Relaxed structures from a DFT study of these cases:
- a single W adatom on α-cristobalite SiO2(101) with 4.9 single silanols per nm²
- a 2-atom W cluster on α-cristobalite SiO2(101) with 4.9 single silanols per nm²
- a 3-atom W cluster on α-cristobalite SiO2(101) with 4.9 single silanols per nm²
- a 4-atom W cluster on α-cristobalite SiO2(101) with 4.9 single silanols per nm²
- a 5-atom W cluster on α-cristobalite SiO2(101) with 4.9 single silanols per nm²
- a 6-atom W cluster on α-cristobalite SiO2(101) with 4.9 single silanols per nm²

They can include metastable forms and reference structures, such as a clean host or a free molecule. Learned potentials proposed many of the starting structures, and made any amorphous part.

A slab (H16O64Si32W4), relaxed in rev-vdW-DF2 with the first 40 atoms held:
116
Lattice="12.8567 0 0 -2.0524 12.6918 0 0 0 26.8" pbc="T T F"
H 7.08 2.814 2
H 3.353 5.987 2
H -0.375 9.16 2
H 8.755 12.333 2
H 1.73 0.184 2.474
H 10.859 3.357 2.474
H 7.132 6.53 2.474
H 3.405 9.703 2.474
O 5.86 1.102 3.332
O 2.133 4.275 3.332
O 11.262 7.448 3.332
O 7.535 10.621 3.332
Si 6.589 2.542 3.355
Si 2.862 5.715 3.355
Si -0.866 8.888 3.355
Si 8.264 12.061 3.355
Si 2.254 0.294 3.843
O 9.267 0.518 3.774
Si 11.383 3.467 3.843
O 5.539 3.691 3.774
Si 7.656 6.64 3.843
O 1.812 6.864 3.774
Si 3.929 9.813 3.843
O 10.941 10.037 3.774
O 0 2.816 3.898
O 9.129 5.989 3.898
O 5.402 9.162 3.898
O 1.675 12.335 3.898
Si 5.232 0.017 4.345
O 2.383 1.84 4.29
Si 1.505 3.19 4.345
O 11.512 5.013 4.29
Si 10.634 6.363 4.345
O 7.785 8.186 4.29
Si 6.907 9.536 4.345
O 4.058 11.359 4.29
O 7.806 2.578 4.414
O 4.078 5.75 4.414
O 0.351 8.923 4.414
O 9.48 12.096 4.414
Si 5.375 4.89 4.846
Si 9.108 1.716 4.873
O 10.415 2.679 4.891
O 6.687 5.848 4.895
Si 1.655 8.064 4.861
O 2.966 9.021 4.892
Si 10.783 11.233 4.878
O -0.766 12.194 4.89
O 5.2 0.69 5.837
O 1.51 3.872 5.804
O 10.716 7.001 5.852
O 6.9 10.103 5.87
O 5.131 4.249 6.312
O 8.933 1.136 6.382
O 1.484 7.467 6.364
O 10.611 10.64 6.386
Si 1.046 3.546 7.314
O 9.426 5.26 7.298
Si 10.136 6.713 7.339
O 1.971 11.6 7.333
Si 4.669 0.406 7.355
O 0.355 2.085 7.393
Si 6.401 9.899 7.4
O 5.719 8.44 7.619
O -0.062 4.679 7.736
O 9.088 7.88 7.748
O 7.328 3.725 7.766
Si 5.834 4.356 7.759
O 5.34 11.07 7.757
Si 9.571 1.298 7.88
O 3.567 1.467 7.892
Si 2.12 7.64 7.852
Si -1.626 10.788 7.895
O 11.053 0.655 7.951
O 3.577 6.938 7.976
O -0.144 10.125 7.989
O 2.365 3.739 8.24
O 5.978 5.902 8.242
O 9.719 2.857 8.329
Si 8.781 4.181 8.329
O 2.28 9.184 8.3
O -1.481 12.334 8.348
O 5.951 0.479 8.363
O 7.677 10.038 8.397
Si 1.372 10.536 8.405
Si 12.564 1.02 8.46
O 11.313 6.711 8.49
Si 5.083 7.232 8.497
O 4.97 3.454 8.796
Si -0.189 5.885 8.804
Si 8.908 9.081 8.844
Si 5.175 12.289 8.827
O 8.565 0.523 8.905
O 1.107 6.853 8.862
O 10.267 9.964 8.92
Si 3.438 2.683 9.045
O 8.745 4.854 9.822
O 1.4 11.125 9.932
O 12.56 1.622 9.961
O 5.074 7.567 10.128
H 7.904 4.873 10.319
O 8.462 8.47 10.3
H 2.281 11.231 10.338
O 4.853 11.646 10.302
O -0.09 5.253 10.356
H 5.902 7.969 10.458
H 0.449 1.366 10.588
H -0.609 4.45 10.566
W 2.197 4.729 10.663
H 9.03 7.787 10.69
W 5.138 3.598 11.067
H 5.363 11.969 11.059
H 2.17 0.149 11.384
W 2.966 2.673 11.432
O 1.824 1.041 11.571
W 4.113 5.51 11.708

A slab (H16O64Si32W4), relaxed in PBEsol with the first 40 atoms held:
116
Lattice="12.8567 0 0 -2.0524 12.6918 0 0 0 26.8" pbc="T T F"
H 7.08 2.814 2
H 3.353 5.987 2
H -0.375 9.16 2
H 8.755 12.333 2
H 1.73 0.184 2.474
H 10.859 3.357 2.474
H 7.132 6.53 2.474
H 3.405 9.703 2.474
O 5.86 1.102 3.332
O 2.133 4.275 3.332
O 11.262 7.448 3.332
O 7.535 10.621 3.332
Si 6.589 2.542 3.355
Si 2.862 5.715 3.355
Si -0.866 8.888 3.355
Si 8.264 12.061 3.355
Si 2.254 0.294 3.843
O 9.267 0.518 3.774
Si 11.383 3.467 3.843
O 5.539 3.691 3.774
Si 7.656 6.64 3.843
O 1.812 6.864 3.774
Si 3.929 9.813 3.843
O 10.941 10.037 3.774
O 0 2.816 3.898
O 9.129 5.989 3.898
O 5.402 9.162 3.898
O 1.675 12.335 3.898
Si 5.232 0.017 4.345
O 2.383 1.84 4.29
Si 1.505 3.19 4.345
O 11.512 5.013 4.29
Si 10.634 6.363 4.345
O 7.785 8.186 4.29
Si 6.907 9.536 4.345
O 4.058 11.359 4.29
O 7.806 2.578 4.414
O 4.078 5.75 4.414
O 0.351 8.923 4.414
O 9.48 12.096 4.414
Si 9.104 1.715 4.869
O 10.411 2.672 4.879
Si 5.382 4.889 4.867
O 6.683 5.856 4.88
Si 1.651 8.062 4.862
O 2.96 9.019 4.883
Si 10.787 11.24 4.855
O -0.765 12.196 4.882
O 5.24 0.71 5.809
O 1.564 3.813 5.836
O 10.613 7.001 5.847
O 6.925 10.151 5.849
O 8.892 1.124 6.367
O 5.216 4.316 6.373
O 1.432 7.492 6.367
O 10.642 10.633 6.356
Si 4.642 0.471 7.289
O 0.029 2.233 7.286
Si 0.906 3.594 7.3
O 9.269 5.308 7.342
Si 10.039 6.73 7.34
Si 6.295 9.927 7.318
O 1.928 11.671 7.28
O 5.521 8.506 7.371
O -0.072 4.854 7.588
O 3.559 1.595 7.692
O 5.276 11.129 7.677
O 9.001 7.921 7.777
Si -1.643 10.936 7.849
Si 9.454 1.299 7.89
Si 5.714 4.49 7.916
Si 1.974 7.649 7.891
O 10.919 0.631 8.028
O 3.438 6.969 8.042
O 7.189 3.864 8.14
O -0.178 10.285 8.096
O -1.541 12.504 8.157
O 5.864 0.555 8.348
O 9.589 2.861 8.284
O 5.843 6.059 8.329
O 2.183 9.217 8.276
Si 12.43 1.128 8.394
O 2.054 3.588 8.443
O 11.237 6.808 8.427
Si 4.953 7.403 8.417
O 7.495 9.967 8.423
Si 1.379 10.61 8.367
Si 8.734 4.231 8.454
Si -0.319 5.907 8.799
Si 8.851 9.173 8.776
O 10.168 10.137 8.834
Si 5.052 12.309 8.777
O 8.444 0.512 8.904
Si 3.376 2.732 8.866
O 4.662 3.727 8.873
O 0.954 6.918 8.915
O -0.225 1.758 9.87
O 5.095 8.1 9.897
O 1.641 11.266 9.88
O 8.901 4.84 9.951
H 2.595 11.416 10.133
O -0.683 5.132 10.187
O 4.517 11.65 10.187
H -0.332 4.227 10.3
H 9.818 4.927 10.279
O 3.27 2.12 10.353
O 8.869 8.851 10.405
H -0.029 1.045 10.591
H 2.497 1.576 10.635
H 4.726 7.597 10.641
H 5.016 10.906 10.565
H 8.119 8.459 10.881
W 10.466 10.304 11.296
W -0.039 11.307 11.415
W -1.885 12.164 12.614
W -0.892 9.927 13.115

A slab (H16O64Si32W4), relaxed in rev-vdW-DF2 with the first 40 atoms held:
116
Lattice="12.8567 0 0 -2.0524 12.6918 0 0 0 26.8" pbc="T T F"
H 7.08 2.814 2
H 3.353 5.987 2
H -0.375 9.16 2
H 8.755 12.333 2
H 1.73 0.184 2.474
H 10.859 3.357 2.474
H 7.132 6.53 2.474
H 3.405 9.703 2.474
O 5.86 1.102 3.332
O 2.133 4.275 3.332
O 11.262 7.448 3.332
O 7.535 10.621 3.332
Si 6.589 2.542 3.355
Si 2.862 5.715 3.355
Si -0.866 8.888 3.355
Si 8.264 12.061 3.355
Si 2.254 0.294 3.843
O 9.267 0.518 3.774
Si 11.383 3.467 3.843
O 5.539 3.691 3.774
Si 7.656 6.64 3.843
O 1.812 6.864 3.774
Si 3.929 9.813 3.843
O 10.941 10.037 3.774
O 0 2.816 3.898
O 9.129 5.989 3.898
O 5.402 9.162 3.898
O 1.675 12.335 3.898
Si 5.232 0.017 4.345
O 2.383 1.84 4.29
Si 1.505 3.19 4.345
O 11.512 5.013 4.29
Si 10.634 6.363 4.345
O 7.785 8.186 4.29
Si 6.907 9.536 4.345
O 4.058 11.359 4.29
O 7.806 2.578 4.414
O 4.078 5.75 4.414
O 0.351 8.923 4.414
O 9.48 12.096 4.414
Si 9.103 1.713 4.874
O 10.414 2.673 4.889
Si 5.38 4.886 4.871
O 6.685 5.854 4.89
Si 1.65 8.059 4.869
O 2.961 9.02 4.893
Si 10.785 11.237 4.86
O -0.764 12.195 4.892
O 5.241 0.707 5.816
O 1.554 3.824 5.839
O 10.623 7.013 5.844
O 6.924 10.168 5.846
O 8.887 1.113 6.37
O 5.192 4.291 6.368
O 1.43 7.47 6.369
O 10.624 10.611 6.355
Si 4.632 0.463 7.295
O 0.066 2.201 7.298
Si 0.904 3.593 7.308
O 9.295 5.283 7.323
Si 10.035 6.727 7.331
O 5.52 8.493 7.341
Si 6.28 9.928 7.311
O 1.901 11.665 7.28
O -0.101 4.832 7.619
O 3.549 1.596 7.695
O 8.962 7.899 7.747
O 5.251 11.124 7.675
Si 9.469 1.278 7.891
Si 5.73 4.464 7.9
Si 1.991 7.628 7.891
Si -1.653 10.881 7.853
O 10.935 0.595 8.008
O 3.454 6.936 8.037
O 7.206 3.817 8.08
O -0.185 10.219 8.082
O -1.526 12.449 8.184
O 9.623 2.843 8.29
O 5.881 6.039 8.295
O 2.209 9.202 8.263
O 5.845 0.535 8.373
Si 12.448 1.085 8.391
O 2.062 3.609 8.448
Si 8.744 4.205 8.43
O 11.228 6.824 8.429
Si 4.977 7.38 8.395
O 7.478 9.967 8.425
Si 1.368 10.579 8.356
Si -0.332 5.915 8.816
Si 8.823 9.142 8.769
O 10.154 10.086 8.836
Si 5.051 12.3 8.795
O 8.451 0.501 8.906
Si 3.38 2.74 8.869
O 4.683 3.718 8.882
O 0.962 6.906 8.917
O -0.225 1.714 9.877
O 8.849 4.833 9.93
O 5.135 8.073 9.88
O 1.59 11.23 9.882
O -0.703 5.168 10.22
H 2.53 11.365 10.168
O 4.554 11.644 10.22
H 9.743 4.926 10.311
O 3.27 2.122 10.359
H -0.316 4.289 10.387
O 8.82 8.755 10.386
H -0.093 1.02 10.611
H 2.483 1.609 10.64
H 4.763 7.584 10.632
H 5.114 10.98 10.653
H 8.048 8.363 10.826
W 10.438 10.167 11.39
W -0.077 11.219 11.494
W -1.947 12.054 12.701
W -0.9 9.807 13.195

A slab (H16O64Si32W5), relaxed in r2SCAN+rVV10 with the first 40 atoms held:
117
Lattice="12.8567 0 0 -2.0524 12.6918 0 0 0 26.8" pbc="T T F"
H 7.08 2.814 2
H 3.353 5.987 2
H -0.375 9.16 2
H 8.755 12.333 2
H 1.73 0.184 2.474
H 10.859 3.357 2.474
H 7.132 6.53 2.474
H 3.405 9.703 2.474
O 5.86 1.102 3.332
O 2.133 4.275 3.332
O 11.262 7.448 3.332
O 7.535 10.621 3.332
Si 6.589 2.542 3.355
Si 2.862 5.715 3.355
Si -0.866 8.888 3.355
Si 8.264 12.061 3.355
Si 2.254 0.294 3.843
O 9.267 0.518 3.774
Si 11.383 3.467 3.843
O 5.539 3.691 3.774
Si 7.656 6.64 3.843
O 1.812 6.864 3.774
Si 3.929 9.813 3.843
O 10.941 10.037 3.774
O 0 2.816 3.898
O 9.129 5.989 3.898
O 5.402 9.162 3.898
O 1.675 12.335 3.898
Si 5.232 0.017 4.345
O 2.383 1.84 4.29
Si 1.505 3.19 4.345
O 11.512 5.013 4.29
Si 10.634 6.363 4.345
O 7.785 8.186 4.29
Si 6.907 9.536 4.345
O 4.058 11.359 4.29
O 7.806 2.578 4.414
O 4.078 5.75 4.414
O 0.351 8.923 4.414
O 9.48 12.096 4.414
Si 9.099 1.718 4.847
Si 5.372 4.893 4.837
Si 1.65 8.064 4.845
O 10.409 2.667 4.869
O 6.681 5.84 4.868
O 2.953 9.02 4.864
Si 10.782 11.239 4.857
O -0.774 12.197 4.863
O 5.26 0.667 5.828
O 1.515 3.833 5.825
O 10.699 6.965 5.847
O 6.966 10.166 5.829
O 8.851 1.127 6.328
O 5.113 4.298 6.313
O 1.47 7.458 6.331
O 10.627 10.678 6.364
O 5.65 8.383 7.216
O 1.939 11.575 7.24
Si 4.728 0.314 7.305
Si 1.001 3.549 7.323
O 9.471 5.218 7.345
Si 6.385 9.821 7.291
O 0.314 2.087 7.363
Si 10.18 6.672 7.352
O 7.285 3.781 7.69
O 9.11 7.824 7.735
O 5.324 10.963 7.707
O 10.972 0.626 7.79
Si 9.48 1.236 7.812
O 3.668 1.429 7.812
Si 5.82 4.43 7.757
O -0.017 4.687 7.802
Si 2.071 7.628 7.816
Si -1.676 10.824 7.883
O 3.545 6.979 7.96
O -0.187 10.219 8.028
O 5.938 5.965 8.225
O 2.209 9.178 8.237
Si 12.435 1.026 8.344
O 9.599 2.774 8.298
O 2.299 3.597 8.302
Si 8.731 4.149 8.307
Si 5.082 7.331 8.312
O 5.943 0.362 8.367
O 11.368 6.739 8.448
O 7.569 9.838 8.388
Si 1.356 10.544 8.353
O -1.591 12.368 8.357
Si 3.562 2.727 8.743
O 8.543 0.386 8.821
O 4.912 3.586 8.801
Si 8.897 9.015 8.809
O 10.182 9.993 8.841
Si 5.165 12.154 8.788
O 1.082 6.856 8.85
Si -0.357 5.709 9.045
H 11.234 3.604 9.551
O 12.191 1.68 9.81
O 8.482 4.712 9.804
O 5.199 7.979 9.798
O 1.522 11.187 9.835
O 11.229 4.522 9.882
H 2.398 11.112 10.233
H 0.045 2.083 10.345
O 3.211 2.314 10.329
H 9.313 4.829 10.283
H 6 7.776 10.294
O 8.57 8.447 10.296
O 4.78 11.559 10.252
H 5.265 10.79 10.564
H 3.808 1.699 10.771
H 9.278 8.005 10.77
W 1.401 6.267 10.896
W 1.993 3.908 11.441
W -0.279 4.793 11.504
W 0.221 6.734 12.996
W 1.788 5.125 13.431

A slab (H16O64Si32W5), relaxed in r2SCAN+rVV10 with the first 40 atoms held:
117
Lattice="12.8567 0 0 -2.0524 12.6918 0 0 0 26.8" pbc="T T F"
H 7.08 2.814 2
H 3.353 5.987 2
H -0.375 9.16 2
H 8.755 12.333 2
H 1.73 0.184 2.474
H 10.859 3.357 2.474
H 7.132 6.53 2.474
H 3.405 9.703 2.474
O 5.86 1.102 3.332
O 2.133 4.275 3.332
O 11.262 7.448 3.332
O 7.535 10.621 3.332
Si 6.589 2.542 3.355
Si 2.862 5.715 3.355
Si -0.866 8.888 3.355
Si 8.264 12.061 3.355
Si 2.254 0.294 3.843
O 9.267 0.518 3.774
Si 11.383 3.467 3.843
O 5.539 3.691 3.774
Si 7.656 6.64 3.843
O 1.812 6.864 3.774
Si 3.929 9.813 3.843
O 10.941 10.037 3.774
O 0 2.816 3.898
O 9.129 5.989 3.898
O 5.402 9.162 3.898
O 1.675 12.335 3.898
Si 5.232 0.017 4.345
O 2.383 1.84 4.29
Si 1.505 3.19 4.345
O 11.512 5.013 4.29
Si 10.634 6.363 4.345
O 7.785 8.186 4.29
Si 6.907 9.536 4.345
O 4.058 11.359 4.29
O 7.806 2.578 4.414
O 4.078 5.75 4.414
O 0.351 8.923 4.414
O 9.48 12.096 4.414
Si 9.096 1.721 4.843
Si 5.381 4.893 4.848
Si 10.774 11.235 4.85
O 10.412 2.661 4.869
O 6.682 5.849 4.862
Si 1.651 8.07 4.859
O 2.957 9.017 4.862
O -0.781 12.194 4.868
O 5.295 0.651 5.82
O 10.688 6.985 5.833
O 6.934 10.186 5.821
O 1.552 3.744 5.869
O 8.804 1.17 6.33
O 5.199 4.321 6.342
O 10.536 10.645 6.335
O 1.462 7.544 6.378
O 9.292 5.241 7.207
O 5.533 8.483 7.226
O 1.768 11.666 7.183
Si 4.629 0.378 7.261
Si 0.956 3.525 7.349
Si 10.041 6.675 7.273
Si 6.299 9.907 7.275
O 0.058 2.165 7.378
O 3.64 1.613 7.582
O 8.996 7.846 7.641
O -0.021 4.772 7.665
O 5.273 11.085 7.66
Si 9.345 1.306 7.839
O 10.807 0.611 7.879
Si 5.704 4.527 7.865
Si 1.971 7.764 7.906
Si 11.062 10.781 7.858
O -0.308 10.2 7.989
O 7.178 3.892 8.066
O 3.435 7.118 8.101
Si 12.301 0.998 8.287
O 9.558 2.848 8.296
Si 8.72 4.236 8.348
O 5.828 6.089 8.252
O 2.068 9.314 8.343
O -1.728 12.354 8.28
O 5.777 0.35 8.395
O 11.193 6.662 8.412
Si 4.987 7.462 8.366
O 7.489 9.895 8.37
Si 1.198 10.687 8.356
O 2.076 3.443 8.509
O 8.355 0.549 8.849
Si 3.485 2.662 8.819
O 4.66 3.773 8.821
Si -0.282 5.912 8.78
Si 8.77 8.997 8.759
O 10.064 9.969 8.834
Si 5.049 12.214 8.807
O 0.938 6.958 8.868
O 1.307 11.481 9.736
O 8.897 4.954 9.805
O 5.149 8.141 9.833
O 12.29 1.493 9.892
H 12.27 2.445 10.072
O 3.531 1.87 10.2
H 9.76 4.873 10.225
O -0.537 5.179 10.223
H 6.045 8.238 10.179
O 8.421 8.298 10.187
H 8.657 7.368 10.28
O 4.93 11.564 10.281
H 4.447 10.737 10.363
H 0.179 5.195 10.863
W 2.913 0.208 11.001
W 0.611 0.413 11.449
H 1.304 10.484 12.976
W -0.489 11.386 13.095
W 1.712 12.304 13.213
W 1.768 0.909 13.539
H 3.719 1.395 13.777

A slab (H16O64Si32W5), relaxed in PBEsol with the first 40 atoms held:
117
Lattice="12.8567 0 0 -2.0524 12.6918 0 0 0 26.8" pbc="T T F"
H 7.08 2.814 2
H 3.353 5.987 2
H -0.375 9.16 2
H 8.755 12.333 2
H 1.73 0.184 2.474
H 10.859 3.357 2.474
H 7.132 6.53 2.474
H 3.405 9.703 2.474
O 5.86 1.102 3.332
O 2.133 4.275 3.332
O 11.262 7.448 3.332
O 7.535 10.621 3.332
Si 6.589 2.542 3.355
Si 2.862 5.715 3.355
Si -0.866 8.888 3.355
Si 8.264 12.061 3.355
Si 2.254 0.294 3.843
O 9.267 0.518 3.774
Si 11.383 3.467 3.843
O 5.539 3.691 3.774
Si 7.656 6.64 3.843
O 1.812 6.864 3.774
Si 3.929 9.813 3.843
O 10.941 10.037 3.774
O 0 2.816 3.898
O 9.129 5.989 3.898
O 5.402 9.162 3.898
O 1.675 12.335 3.898
Si 5.232 0.017 4.345
O 2.383 1.84 4.29
Si 1.505 3.19 4.345
O 11.512 5.013 4.29
Si 10.634 6.363 4.345
O 7.785 8.186 4.29
Si 6.907 9.536 4.345
O 4.058 11.359 4.29
O 7.806 2.578 4.414
O 4.078 5.75 4.414
O 0.351 8.923 4.414
O 9.48 12.096 4.414
Si 9.102 1.718 4.863
O 10.418 2.664 4.885
Si 5.378 4.893 4.857
O 6.688 5.845 4.883
Si 1.656 8.066 4.856
O 2.958 9.028 4.879
Si 10.782 11.234 4.875
O -0.771 12.198 4.88
O 5.236 0.686 5.832
O 1.446 3.801 5.842
O 10.735 6.966 5.849
O 6.982 10.193 5.821
O 8.838 1.157 6.363
O 5.142 4.333 6.364
O 1.518 7.475 6.364
O 10.624 10.659 6.388
O 5.628 8.416 7.194
Si 4.664 0.387 7.314
O 9.453 5.211 7.31
Si 10.176 6.666 7.344
Si 6.369 9.86 7.274
O 1.797 11.683 7.256
Si 0.945 3.632 7.372
O 0.269 2.173 7.595
O 9.071 7.826 7.652
O 5.293 11.009 7.652
O 3.64 1.545 7.824
Si 5.808 4.497 7.839
O -0.051 4.821 7.795
O 10.926 0.638 7.87
Si 9.434 1.264 7.871
O 7.276 3.843 7.851
Si 2.076 7.73 7.862
Si -1.735 10.813 7.937
O 3.54 7.087 8.148
O 2.212 9.298 8.23
O -0.237 10.222 8.155
O 2.305 3.785 8.265
O 5.931 6.042 8.304
O 5.879 0.388 8.387
O 9.564 2.788 8.409
Si 8.766 4.209 8.391
Si 5.106 7.432 8.384
O 7.545 9.88 8.388
Si 1.305 10.633 8.403
O -1.65 12.365 8.388
Si 12.377 1.032 8.482
O 11.305 6.763 8.504
Si 3.502 2.841 8.767
Si 8.835 8.966 8.78
Si 5.101 12.156 8.782
O 8.472 0.406 8.873
O 4.869 3.681 8.894
O 1.055 6.995 8.907
O 10.115 9.96 8.891
Si -0.34 5.8 9.119
O 5.347 8.156 9.834
O 8.744 4.894 9.862
O 1.546 11.276 9.887
O 12.184 1.475 10.037
H 6.281 8.126 10.144
O 8.412 8.244 10.194
H 2.486 11.294 10.167
O 4.687 11.454 10.205
O 2.999 2.43 10.316
H 8.712 7.316 10.288
H 5.004 10.538 10.325
H -0.194 2.286 10.365
H 9.296 4.38 10.535
H 3.175 1.529 10.646
W 1.345 6.344 10.918
H 10.501 2.619 10.978
O 10.418 3.524 11.346
W 1.567 4.009 11.281
W 12.05 4.578 11.409
W -0.391 6.695 12.474
W 1.021 5.035 13.34

A slab (H16O64Si32W5), relaxed in rev-vdW-DF2 with the first 40 atoms held:
117
Lattice="12.8567 0 0 -2.0524 12.6918 0 0 0 26.8" pbc="T T F"
H 7.08 2.814 2
H 3.353 5.987 2
H -0.375 9.16 2
H 8.755 12.333 2
H 1.73 0.184 2.474
H 10.859 3.357 2.474
H 7.132 6.53 2.474
H 3.405 9.703 2.474
O 5.86 1.102 3.332
O 2.133 4.275 3.332
O 11.262 7.448 3.332
O 7.535 10.621 3.332
Si 6.589 2.542 3.355
Si 2.862 5.715 3.355
Si -0.866 8.888 3.355
Si 8.264 12.061 3.355
Si 2.254 0.294 3.843
O 9.267 0.518 3.774
Si 11.383 3.467 3.843
O 5.539 3.691 3.774
Si 7.656 6.64 3.843
O 1.812 6.864 3.774
Si 3.929 9.813 3.843
O 10.941 10.037 3.774
O 0 2.816 3.898
O 9.129 5.989 3.898
O 5.402 9.162 3.898
O 1.675 12.335 3.898
Si 5.232 0.017 4.345
O 2.383 1.84 4.29
Si 1.505 3.19 4.345
O 11.512 5.013 4.29
Si 10.634 6.363 4.345
O 7.785 8.186 4.29
Si 6.907 9.536 4.345
O 4.058 11.359 4.29
O 7.806 2.578 4.414
O 4.078 5.75 4.414
O 0.351 8.923 4.414
O 9.48 12.096 4.414
Si 9.1 1.713 4.867
O 10.417 2.667 4.895
Si 5.373 4.89 4.855
O 6.689 5.84 4.894
Si 1.651 8.06 4.864
O 2.961 9.021 4.89
Si 10.783 11.234 4.877
O -0.766 12.198 4.889
O 5.262 0.675 5.838
O 1.509 3.839 5.838
O 6.968 10.174 5.839
O 10.702 6.969 5.861
O 5.095 4.288 6.337
O 8.844 1.107 6.352
O 1.462 7.445 6.357
O 10.621 10.661 6.391
O 5.647 8.375 7.235
Si 4.711 0.323 7.319
Si 0.983 3.554 7.345
Si 6.374 9.829 7.305
O 1.926 11.571 7.257
O 0.304 2.077 7.384
O 9.451 5.206 7.35
Si 10.163 6.67 7.37
O 7.278 3.733 7.709
O 9.077 7.827 7.744
O 5.29 10.969 7.71
O 10.975 0.582 7.829
Si 9.481 1.214 7.846
O 3.633 1.441 7.813
Si 5.816 4.412 7.787
O -0.056 4.688 7.827
Si 2.078 7.616 7.849
Si -1.671 10.805 7.92
O 3.551 6.939 7.994
O -0.182 10.172 8.068
O 9.618 2.762 8.33
O 2.277 3.626 8.346
Si 8.724 4.133 8.335
O 5.971 5.955 8.259
Si 5.092 7.318 8.347
O 2.249 9.174 8.269
O 5.92 0.386 8.406
Si 12.441 1.012 8.391
O 7.553 9.865 8.424
Si 1.365 10.533 8.39
O -1.56 12.356 8.398
O 11.337 6.743 8.498
Si 3.537 2.727 8.78
Si 8.876 9.013 8.843
Si 5.139 12.15 8.819
O 8.532 0.375 8.873
O 4.9 3.585 8.853
O 1.081 6.858 8.899
O 10.178 9.983 8.894
Si -0.376 5.707 9.095
H 11.215 3.566 9.627
O 8.465 4.702 9.84
O 5.204 7.97 9.848
O 12.19 1.666 9.865
O 1.532 11.181 9.884
O 11.195 4.497 9.957
H 9.312 4.797 10.321
H 6.036 7.793 10.323
O 8.522 8.43 10.333
H 2.436 11.146 10.253
O 4.732 11.526 10.281
H 0.047 2.093 10.407
O 3.186 2.282 10.369
H 5.188 10.714 10.557
H 3.78 1.636 10.793
H 9.226 7.964 10.811
W 1.363 6.229 10.954
W 1.932 3.847 11.536
W -0.331 4.768 11.59
W 0.174 6.736 13.066
W 1.791 5.144 13.503

A slab (H16O64Si32W6, net moment 2 μB), relaxed in r2SCAN+rVV10 with the first 40 atoms held:
118
Lattice="12.8567 0 0 -2.0524 12.6918 0 0 0 26.8" pbc="T T F"
H 7.08 2.814 2
H 3.353 5.987 2
H -0.375 9.16 2
H 8.755 12.333 2
H 1.73 0.184 2.474
H 10.859 3.357 2.474
H 7.132 6.53 2.474
H 3.405 9.703 2.474
O 5.86 1.102 3.332
O 2.133 4.275 3.332
O 11.262 7.448 3.332
O 7.535 10.621 3.332
Si 6.589 2.542 3.355
Si 2.862 5.715 3.355
Si -0.866 8.888 3.355
Si 8.264 12.061 3.355
Si 2.254 0.294 3.843
O 9.267 0.518 3.774
Si 11.383 3.467 3.843
O 5.539 3.691 3.774
Si 7.656 6.64 3.843
O 1.812 6.864 3.774
Si 3.929 9.813 3.843
O 10.941 10.037 3.774
O 0 2.816 3.898
O 9.129 5.989 3.898
O 5.402 9.162 3.898
O 1.675 12.335 3.898
Si 5.232 0.017 4.345
O 2.383 1.84 4.29
Si 1.505 3.19 4.345
O 11.512 5.013 4.29
Si 10.634 6.363 4.345
O 7.785 8.186 4.29
Si 6.907 9.536 4.345
O 4.058 11.359 4.29
O 7.806 2.578 4.414
O 4.078 5.75 4.414
O 0.351 8.923 4.414
O 9.48 12.096 4.414
Si 9.102 1.719 4.846
O 10.407 2.671 4.866
Si 5.381 4.895 4.853
O 6.683 5.848 4.863
Si 1.65 8.07 4.864
O 2.958 9.016 4.861
Si 10.773 11.237 4.851
O -0.776 12.189 4.865
O 5.29 0.635 5.834
O 1.525 3.79 5.846
O 10.651 6.989 5.832
O 6.956 10.18 5.817
O 8.873 1.132 6.331
O 10.514 10.669 6.338
O 5.209 4.339 6.362
O 1.457 7.56 6.387
O 5.525 8.464 7.198
Si 6.287 9.893 7.246
O 1.745 11.62 7.155
Si 4.613 0.32 7.262
O 0.046 2.147 7.286
Si 0.875 3.538 7.299
O 9.24 5.297 7.268
Si 10.003 6.726 7.281
O 3.604 1.541 7.6
O -0.103 4.771 7.65
O 8.968 7.912 7.636
O 5.242 11.077 7.576
Si 9.387 1.308 7.851
Si 5.678 4.533 7.901
Si 1.923 7.758 7.933
Si 11.039 10.826 7.859
O 10.846 0.652 8.025
O -0.349 10.186 7.973
O 3.406 7.155 8.134
O 7.148 3.922 8.156
O 9.518 2.864 8.255
O 5.757 6.088 8.327
Si 1.147 10.679 8.347
O -1.691 12.382 8.292
O 5.747 0.279 8.419
Si 12.371 1.06 8.364
O 2.043 3.493 8.421
Si 8.707 4.254 8.394
O 11.171 6.752 8.398
Si 4.958 7.489 8.371
O 2.008 9.306 8.401
O 7.437 9.926 8.378
Si 3.399 2.673 8.724
Si 5.063 12.188 8.74
O 8.345 0.533 8.816
O 4.618 3.721 8.815
Si -0.359 5.909 8.776
Si 8.742 9.055 8.763
O 10.024 10.035 8.84
O 0.902 6.913 8.861
O 1.201 11.616 9.662
O 12.539 1.772 9.819
O 5.175 8.258 9.798
O 8.938 4.882 9.878
H 4.849 10.376 10.073
H 3.221 0.929 10.15
O 3.249 1.91 10.181
H 9.852 4.883 10.196
O -0.727 5.208 10.198
H 6.061 8.2 10.183
O 8.356 8.381 10.192
O 5.043 11.328 10.156
H -0.254 4.407 10.443
H 8.803 7.573 10.459
H -0.133 1.216 10.581
H 1.432 11.266 10.587
W 6.593 1.835 11.904
W 4.44 2.476 12.019
W 4.541 12.176 12.238
W 2.652 10.618 12.57
W 0.792 11.659 13.189
W 4.639 0.518 13.381
